Relaxed structures from a DFT study of the gas-phase oxidative addition WCp2 + HCl → WHCp2Cl

They can include metastable forms and fragments. Learned potentials proposed many of the starting structures.

A free molecule (10 C, 1 Cl, 11 H and 1 W atoms, singlet), relaxed in ωB97X-D3(BJ):
23
pbc="F F F"
W -0.264 -0.197 0.186
C 1.012 -0.982 2.022
H 0.694 -1.857 2.584
C 1.779 -1.013 0.826
H 2.262 -1.888 0.397
C 1.878 0.352 0.371
H 2.49 0.695 -0.459
C 1.127 1.193 1.262
H 1.051 2.278 1.232
C 0.603 0.341 2.29
H -0.019 0.656 3.125
C 0.169 0.535 -1.863
H 1.155 0.84 -2.202
C -0.823 1.399 -1.285
H -0.732 2.466 -1.094
C -2.015 0.615 -1.133
H -2.959 0.962 -0.719
C -1.75 -0.691 -1.594
H -2.441 -1.527 -1.525
C -0.399 -0.781 -2.025
H 0.076 -1.654 -2.468
Cl -1.433 -2.228 0.914
H -1.462 0.488 1.157
